Relaxed structures: I41/amd BaCu2O2(101) on I41/amd SrCu2O2(101)

2 cells of BaCu2O2(101) on 2 of SrCu2O2(101), with [1-1-1] along [1-1-1]; the film is strained by −2.6% and −4.8% in the plane and +4.4% along its normal. The learned potential PET-MAD placed the film on the substrate, for up to three pairs of terminations. DFT then relaxed up to 6 Å on each side of the interface, with the rest of the substrate held and the rest of the film rigid, and the same atoms of each slab alone.

The interface (16 Ba, 64 Cu, 64 O and 16 Sr atoms), relaxed in r2SCAN+rVV10:
160
Lattice="2.7091 5.6133 0 -8.1273 5.6133 0 0 0 51.84" pbc="T T F"
O -5.404 5.198 6.684
Sr -2.506 5.22 6.757
O -0.014 5.236 6.801
Sr 2.47 5.197 6.789
Cu -2.707 9.008 7.047
O -2.71 3.354 8.208
O -5.415 8.912 8.206
Cu -1.287 7.694 8.45
Cu -1.373 2.161 8.508
Cu -5.417 5.291 8.529
Cu -6.743 7.701 8.508
Cu -4.105 7.657 8.453
Cu -0.017 4.924 8.556
O -0.027 0.99 8.89
O -2.678 6.592 8.9
Sr -2.722 4.644 10.339
O -5.419 4.697 10.319
Sr -5.41 10.261 10.325
O 0 4.635 10.377
Cu -5.411 6.414 10.917
Cu -0.006 6.375 10.923
O -2.732 2.499 11.496
Sr -0.009 2.509 11.477
O -5.394 8.142 11.508
Sr -2.705 8.15 11.481
O 0 0.395 12.681
O -2.709 6.008 12.681
Cu -2.709 2.114 13.281
Cu -6.773 4.92 13.281
Cu -4.064 4.92 13.281
Cu -1.355 4.92 13.281
Cu 1.355 4.92 13.281
Cu -5.418 7.727 13.281
O -5.418 3.832 13.88
O 0 3.832 13.88
Sr 0 1.691 15.06
O -5.418 7.293 15.066
Sr -2.709 7.304 15.06
O 0 7.293 15.066
Cu -2.709 3.421 15.653
Cu -5.418 9.034 15.653
Sr -5.418 5.151 16.247
O -2.709 5.163 16.24
Sr 0 5.151 16.247
O -5.418 10.776 16.24
O 0 3.01 17.427
O -2.709 8.623 17.427
Cu -1.355 1.922 18.026
Cu -2.709 4.729 18.026
Cu -6.773 7.535 18.026
Cu -4.064 7.535 18.026
Cu -1.355 7.535 18.026
Cu -5.418 10.342 18.026
O -5.418 6.447 18.626
O 0 6.447 18.626
Sr -5.417 4.309 19.793
O -2.708 4.303 19.809
Sr 0.002 4.309 19.793
O -5.417 9.916 19.809
Cu 0.002 0.424 20.393
Cu -2.707 6.038 20.393
O 0.003 2.169 20.946
O -2.706 7.782 20.945
Sr -2.707 2.144 20.967
Sr -5.416 7.757 20.966
O -5.415 5.642 22.207
O 0.004 5.643 22.208
Cu 0.004 1.859 22.747
Cu -2.705 7.472 22.746
Cu -4.068 4.532 22.757
Cu -1.343 4.533 22.756
Cu 1.35 4.532 22.757
Cu -4.052 10.145 22.757
O -2.705 3.429 23.275
O -5.414 9.041 23.275
O 0.006 1.465 24.53
Sr -5.412 6.96 24.539
Sr 0.007 6.961 24.539
O -2.704 7.078 24.529
Cu 0.007 3.17 25.165
Cu -2.702 8.783 25.162
Ba -2.701 4.833 25.814
Ba -5.41 10.446 25.813
O -5.411 4.863 25.86
O 0.007 4.864 25.861
O -2.702 2.5 26.914
O -5.411 8.113 26.913
Cu -1.357 1.552 27.685
Cu -5.409 4.505 27.661
Cu 0.01 4.509 27.662
Cu -6.757 7.168 27.685
Cu -4.066 7.167 27.685
Cu -1.339 7.168 27.685
O 0.008 0.611 28.425
O -2.702 6.224 28.424
O -5.407 4.064 29.438
O 0.011 4.065 29.439
Ba -2.698 3.923 29.556
Ba -5.407 9.537 29.556
Cu -5.407 5.7 30.233
Cu 0.011 5.701 30.233
Ba 0.011 1.848 30.923
Ba -2.698 7.461 30.923
O -5.408 7.338 31.022
O 0.011 7.339 31.023
O -2.699 5.197 32.143
O -5.408 10.81 32.143
Cu -4.056 4.2 32.816
Cu -1.346 4.196 32.819
Cu 1.363 4.2 32.816
Cu -5.408 7.006 32.818
Cu 0.011 7.006 32.818
Cu -4.056 9.81 32.819
O 0.01 3.2 33.493
O -2.699 8.813 33.493
O -5.409 6.721 34.633
O 0.009 6.721 34.633
Ba 0.01 0.993 34.719
Ba -2.699 6.606 34.719
Cu -2.698 2.761 35.403
Cu -5.407 8.374 35.403
Ba -5.407 4.528 36.085
Ba 0.011 4.528 36.085
O -2.699 4.415 36.173
O -5.408 10.028 36.173
O 0.01 2.32 37.312
O -2.699 7.934 37.312
Cu -1.346 1.323 37.985
Cu -2.699 4.13 37.987
Cu -6.765 6.933 37.988
Cu -4.056 6.937 37.985
Cu -1.346 6.933 37.988
Cu -5.408 9.743 37.987
O -5.408 5.937 38.662
O 0.01 5.937 38.662
O -2.7 3.844 39.801
O -5.409 9.458 39.801
Ba 0.01 3.729 39.888
Ba -2.699 9.343 39.888
Cu -2.698 5.51 40.529
Cu -5.41 11.104 40.554
O -2.693 7.148 41.3
Ba -5.416 7.254 41.258
Ba 0.023 7.266 41.267
O 0.01 1.488 41.361
O -5.405 5.22 42.764
O -0.006 5.274 42.84
Cu 0.017 0.88 43.145
Cu -2.688 6.781 43.111
Cu -4.036 4.108 43.163
Cu -4.092 9.755 43.169
Cu -1.413 4.203 43.268
Cu 1.399 4.199 43.26
O -2.703 2.955 43.561
O -5.418 8.585 43.552
Cu -0.018 2.818 44.585
O -2.693 6.548 44.883
O 0.024 1.03 45.003
Ba -5.239 6.612 45.09
Ba -0.166 6.646 45.162

The strained slab of I41/amd BaCu2O2(101) alone (16 Ba, 32 Cu and 32 O atoms), relaxed in r2SCAN+rVV10:
80
Lattice="2.7091 5.6133 0 -8.1273 5.6133 0 0 0 33.6" pbc="T T F"
Ba -2.864 4.505 7.126
Ba -5.221 10.056 7.052
O 0.005 4.523 7.206
O -5.409 4.534 7.28
Cu 0.054 2.759 7.672
O -2.664 2.543 8.664
O -5.418 8.15 8.666
Cu -1.355 1.323 8.932
Cu -6.713 6.917 8.938
Cu -4.064 7.015 9.036
Cu -1.298 6.999 9.021
Cu -5.412 4.322 9.07
Cu 0.005 4.671 9.078
O 0.021 0.212 9.325
O -2.686 5.906 9.396
O -5.412 4.001 10.89
O 0.013 4.067 10.864
Ba -5.42 9.492 10.95
Ba -2.691 3.903 10.952
Cu -5.415 5.642 11.652
Cu 0.019 5.682 11.666
Ba 0.013 1.845 12.326
Ba -2.7 7.438 12.314
O -5.418 7.288 12.417
O 0.022 7.326 12.428
O -2.697 5.197 13.547
O -5.407 10.81 13.547
Cu -4.054 4.2 14.221
Cu -1.345 4.196 14.223
Cu 1.364 4.2 14.221
Cu -5.406 7.006 14.223
Cu 0.012 7.006 14.223
Cu -4.054 9.81 14.223
O 0.012 3.2 14.897
O -2.697 8.813 14.897
O -5.407 6.721 16.037
O 0.011 6.721 16.037
Ba 0.012 0.993 16.123
Ba -2.697 6.606 16.123
Cu -2.697 2.761 16.808
Cu -5.406 8.374 16.808
Ba -5.406 4.528 17.49
Ba 0.013 4.528 17.49
O -2.697 4.415 17.578
O -5.406 10.028 17.578
O 0.012 2.32 18.716
O -2.697 7.933 18.716
Cu -1.345 1.323 19.39
Cu -2.697 4.13 19.392
Cu -6.763 6.933 19.392
Cu -4.054 6.937 19.39
Cu -1.345 6.933 19.392
Cu -5.406 9.743 19.392
O -5.407 5.937 20.066
O 0.012 5.937 20.066
O -2.698 3.844 21.206
O -5.407 9.458 21.206
Ba 0.012 3.729 21.293
Ba -2.697 9.343 21.293
Cu -2.696 5.51 21.933
Cu -5.408 11.104 21.959
O -2.692 7.148 22.705
Ba -5.414 7.254 22.662
Ba 0.024 7.266 22.672
O 0.011 1.488 22.765
O -5.404 5.22 24.168
O -0.005 5.274 24.245
Cu 0.018 0.88 24.55
Cu -2.686 6.781 24.516
Cu -4.035 4.108 24.568
Cu -4.09 9.755 24.574
Cu -1.411 4.203 24.672
Cu 1.4 4.199 24.665
O -2.702 2.955 24.966
O -5.416 8.585 24.957
Cu -0.017 2.818 25.99
O -2.691 6.548 26.288
O 0.025 1.03 26.408
Ba -5.237 6.612 26.495
Ba -0.164 6.646 26.567
